Relaxed surfaces of Sc3Bi2Se (Fddd)

Miller indices refer to the conventional cell with roughly a = 8.3 Å, b = 11.7 Å, c = 24.7 Å. A slab's termination, or an adsorbate's site, needn't be the most stable one. Unless it was free, the lattice is the bulk crystal's, which may come from another functional.

A (010) slab (16 Bi, 24 Sc and 8 Se atoms), relaxed in r2SCAN:
48
Lattice="8.2657 0 0 -4.1328 12.3243 0 0 0 23.8043" pbc="T T F"
Bi -1.058 9.23 7.19
Bi 3.125 9.257 7.19
Bi 7.246 1.061 7.269
Bi -1.046 5.101 7.269
Se 3.081 1.069 7.569
Se 3.118 5.093 7.569
Sc 1.085 7.146 7.683
Sc 0.981 11.341 7.683
Sc 1.116 3.084 7.764
Sc 5.083 3.078 7.764
Sc 5.131 7.154 7.82
Sc -3.064 11.333 7.82
Sc 3.019 0.941 10.336
Sc 3.18 5.221 10.336
Sc -1.205 9.25 10.262
Sc 3.271 9.236 10.262
Sc 7.306 0.944 10.434
Sc -1.106 5.218 10.434
Se 5.176 7.188 10.503
Bi 1.029 7.253 10.518
Bi 1.037 11.234 10.518
Se -3.11 11.298 10.503
Bi 5.174 3.032 10.586
Bi 1.025 3.13 10.586
Bi 3.108 9.194 13.218
Bi -1.041 9.292 13.218
Se 7.243 1.026 13.302
Bi 3.096 1.091 13.287
Se -1.043 5.136 13.302
Bi 3.104 5.071 13.287
Sc 5.239 7.106 13.37
Sc -3.173 11.38 13.37
Sc 0.861 3.088 13.542
Sc 5.338 3.074 13.542
Sc 0.952 7.103 13.468
Sc 1.114 11.383 13.468
Sc 7.197 0.992 15.985
Sc -0.998 5.17 15.985
Sc -0.95 9.246 16.041
Sc 3.017 9.24 16.041
Sc 3.151 0.983 16.122
Sc 3.048 5.179 16.122
Se 1.015 7.231 16.235
Se 1.052 11.255 16.235
Bi 5.179 7.224 16.535
Bi -3.113 11.263 16.535
Bi 1.008 3.068 16.614
Bi 5.191 3.095 16.614

A (010) slab with Sc2Se4 beyond the crystal's formula (32 Bi, 50 Sc and 20 Se atoms), relaxed in r2SCAN:
102
Lattice="12.9988 0 0 5.256 15.6736 0 0 0 29.5051" pbc="T T F"
Se 0.975 0.916 7.567
Se 10.787 14.703 7.591
Sc 8.511 15.655 7.915
Bi 3.98 1.996 10.033
Bi 7.772 13.663 10.05
Sc 1.045 0.879 10.119
Bi 5.207 5.85 10.05
Bi 14.294 7.187 10.124
Bi 10.461 8.498 10.123
Bi 6.544 9.829 10.067
Sc 10.709 14.779 10.144
Bi 7.929 0.677 10.185
Bi 16.82 14.979 10.181
Se 12.936 3.397 10.43
Se 9.15 4.567 10.431
Sc 7.844 7.133 10.53
Sc 3.905 8.544 10.548
Se 15.598 11.103 10.519
Se 11.818 12.276 10.52
Sc 10.431 2.087 10.614
Sc 2.568 4.58 10.643
Sc 11.679 5.844 10.623
Sc 6.621 3.291 10.667
Sc 13.076 9.832 10.659
Sc 9.197 11.093 10.663
Sc 5.119 12.374 10.687
Sc 14.319 13.577 10.652
Sc 3.942 2.07 13.082
Sc 5.176 5.714 13.116
Sc 6.574 9.949 13.131
Sc 7.819 13.61 13.095
Bi 1.343 0.638 13.155
Sc 13.113 3.316 13.186
Sc 9.018 4.53 13.205
Bi 10.416 15.036 13.175
Sc 7.754 0.742 13.291
Se 6.509 3.251 13.341
Se 2.624 4.571 13.325
Sc 14.379 7.086 13.299
Sc 10.374 8.585 13.298
Se 9.133 11.105 13.344
Sc 15.721 11.132 13.327
Sc 11.654 12.365 13.308
Sc 17 14.931 13.291
Bi 10.452 1.944 13.436
Bi 11.678 5.908 13.446
Bi 7.767 7.208 13.361
Bi 3.984 8.461 13.379
Se 5.244 12.415 13.359
Bi 13.071 9.766 13.486
Bi 14.306 13.726 13.476
Bi 3.869 1.99 16.019
Bi 7.891 13.703 16.029
Bi 12.956 3.295 16.126
Bi 9.174 4.547 16.144
Bi 5.263 5.847 16.059
Bi 6.488 9.811 16.069
Se 16.953 15.013 16.146
Sc 1.22 0.623 16.178
Se 7.808 0.65 16.161
Sc 6.567 3.17 16.207
Sc 2.561 4.67 16.206
Se 14.317 7.185 16.18
Se 10.432 8.505 16.164
Sc 9.187 11.013 16.214
Sc 5.196 12.498 16.214
Sc 10.543 15.064 16.197
Sc 7.923 7.225 16.3
Sc 3.828 8.439 16.319
Bi 11.781 12.393 16.33
Sc 10.367 1.806 16.375
Sc 11.765 6.041 16.389
Sc 12.999 9.686 16.423
Bi 15.598 11.117 16.35
Sc 14.378 13.819 16.41
Sc 7.743 0.662 18.842
Sc 3.865 1.923 18.846
Sc 10.32 8.464 18.838
Sc 17.078 15.054 18.818
Sc 5.262 5.912 18.882
Sc 14.373 7.175 18.862
Sc 6.51 9.668 18.891
Sc 7.878 13.852 18.854
Se 1.342 0.653 18.987
Sc 13.036 3.211 18.957
Sc 9.097 4.622 18.976
Se 10.379 15.153 18.985
Se 7.791 7.188 19.074
Se 4.004 8.358 19.075
Bi 9.011 11.078 19.321
Bi 5.377 12.45 19.324
Bi 10.397 1.926 19.439
Bi 6.48 3.258 19.382
Bi 2.646 4.568 19.381
Sc 15.895 10.876 19.386
Sc 11.488 12.65 19.361
Bi 11.734 5.905 19.455
Bi 12.961 9.759 19.472
Bi 14.425 13.765 19.455
Sc 13.686 11.774 21.59
Se 15.966 10.839 21.938
Se 11.41 12.726 21.914

A (010) slab with Bi2ScSe beyond the crystal's formula (32 Bi, 46 Sc and 16 Se atoms), relaxed in r2SCAN:
94
Lattice="12.9988 0 0 5.256 15.6736 0 0 0 23.8043" pbc="T T F"
Bi 3.939 1.978 7.218
Bi 5.212 5.865 7.232
Bi 7.813 13.682 7.232
Bi 7.848 0.634 7.296
Bi 14.263 7.197 7.291
Bi 10.484 8.494 7.297
Bi 6.542 9.816 7.33
Bi 16.908 15.007 7.312
Sc 1.225 0.729 7.633
Se 13.153 3.377 7.582
Se 9.064 4.697 7.57
Se 15.603 11.11 7.601
Se 11.765 12.36 7.595
Sc 11.661 5.729 7.719
Sc 7.869 7.12 7.711
Sc 3.891 8.533 7.698
Sc 14.332 13.679 7.713
Sc 10.489 14.952 7.655
Sc 6.616 3.256 7.758
Sc 2.576 4.562 7.803
Sc 13.063 9.897 7.768
Sc 9.175 11.109 7.825
Sc 5.162 12.384 7.824
Bi 10.436 1.927 10.293
Sc 3.959 2.092 10.263
Sc 13.047 3.282 10.286
Sc 9.053 4.495 10.275
Sc 5.191 5.745 10.294
Sc 7.805 13.573 10.294
Sc 7.785 0.743 10.359
Sc 14.38 7.101 10.427
Sc 10.368 8.582 10.449
Sc 15.726 11.139 10.37
Sc 11.651 12.366 10.359
Sc 16.978 14.976 10.373
Bi 1.357 0.633 10.48
Se 6.51 3.258 10.458
Se 2.629 4.578 10.493
Bi 11.686 5.909 10.549
Bi 3.983 8.467 10.549
Sc 6.58 9.919 10.451
Se 9.13 11.097 10.52
Se 5.247 12.407 10.521
Bi 10.406 15.038 10.502
Bi 7.781 7.195 10.563
Bi 13.067 9.77 10.594
Bi 14.31 13.726 10.561
Bi 3.874 1.985 13.21
Bi 9.16 4.56 13.242
Bi 7.887 13.702 13.243
Se 7.811 0.659 13.285
Bi 12.958 3.288 13.255
Bi 5.255 5.846 13.255
Se 14.312 7.177 13.311
Se 10.431 8.497 13.346
Bi 15.584 11.122 13.324
Bi 11.791 12.391 13.302
Se 16.95 15.022 13.283
Sc 1.215 0.616 13.434
Sc 10.361 1.836 13.354
Sc 6.573 3.173 13.355
Sc 2.561 4.654 13.377
Sc 9.155 11.012 13.445
Sc 5.219 12.453 13.432
Sc 10.546 15.062 13.446
Sc 11.75 6.011 13.51
Sc 7.888 7.26 13.529
Sc 3.894 8.473 13.518
Sc 12.982 9.663 13.542
Bi 6.505 9.828 13.511
Sc 14.391 13.856 13.511
Sc 7.766 0.646 15.98
Sc 3.878 1.858 16.037
Sc 14.365 7.193 16.002
Sc 10.325 8.499 16.046
Sc 17.035 15.045 15.981
Sc 13.05 3.222 16.106
Sc 9.071 4.635 16.094
Sc 5.279 6.026 16.085
Sc 11.708 12.477 16.15
Sc 7.865 13.75 16.091
Se 1.338 0.645 16.203
Se 7.877 7.059 16.234
Se 3.788 8.378 16.222
Sc 15.716 11.026 16.171
Se 10.432 15.069 16.21
Bi 10.399 1.939 16.474
Bi 6.457 3.261 16.507
Bi 2.677 4.558 16.513
Bi 9.093 11.121 16.508
Bi 5.289 12.422 16.492
Bi 11.729 5.89 16.572
Bi 13.002 9.778 16.586
Bi 14.384 13.746 16.572
